Relaxed point defects in Pd4AuIn (C2/m)

Each is one defect in a periodic cell, named by the atoms that it adds and removes. Nearby atoms may have rearranged, and its site needn't be the most stable one. Unless it was free, the lattice is the bulk crystal's, which may come from another functional.

One interstitial C atom (Au8CIn8Pd32), relaxed in r2SCAN with the lattice free:
49
Lattice="-7.1741 0 -5.4615 1.8415 -7.8631 -5.5133 0 -15.7262 0" pbc="T T T"
Au -5.269 -7.865 -10.92
Pd -4.462 -21.621 -9.164
Pd -4.392 -17.728 -9.195
Pd -4.392 -13.728 -9.195
Pd -4.462 -9.835 -9.164
In -1.825 -21.571 -8.265
In -6.011 -15.728 -8.314
In -1.825 -9.885 -8.265
In -6.225 -19.657 -8.238
In -6.225 -11.799 -8.238
Pd -3.541 -19.639 -7.32
Pd -3.461 -15.728 -7.31
Pd -3.541 -11.817 -7.32
Pd -3.565 -7.865 -7.332
Pd -0.856 -19.663 -6.408
Pd -5.335 -17.684 -6.434
Pd -0.816 -15.728 -6.41
Pd -5.335 -13.773 -6.434
Pd -0.856 -11.793 -6.408
Pd -5.35 -9.841 -6.423
Pd -5.351 -5.889 -6.423
Pd -0.973 -7.865 -6.341
Au -2.643 -17.69 -5.483
Au -2.643 -13.766 -5.483
Au -2.692 -9.864 -5.477
Au -7.139 -7.865 -5.508
Au -2.692 -5.866 -5.477
Pd 0.068 -17.692 -4.577
Pd 0.068 -13.764 -4.577
Pd -4.479 -11.816 -4.585
Pd -4.465 -7.865 -4.573
Pd -4.479 -3.914 -4.585
Pd -4.458 -15.728 -4.543
Pd 0.005 -9.848 -4.538
Pd 0.005 -5.882 -4.538
Pd -1.79 -15.728 -3.661
Pd -1.784 -11.823 -3.648
Pd -1.815 -7.865 -3.635
Pd -1.784 -3.907 -3.648
In 0.901 -7.865 -2.762
In -3.562 -9.847 -2.728
In -3.562 -5.883 -2.728
C -1.148 -15.728 -1.792
Pd -0.905 -13.766 -1.816
Pd -0.873 -9.851 -1.824
Pd -0.873 -5.88 -1.824
Pd -0.905 -1.965 -1.816
Au 0.008 -11.811 -0.026
Au 0.008 -3.92 -0.026
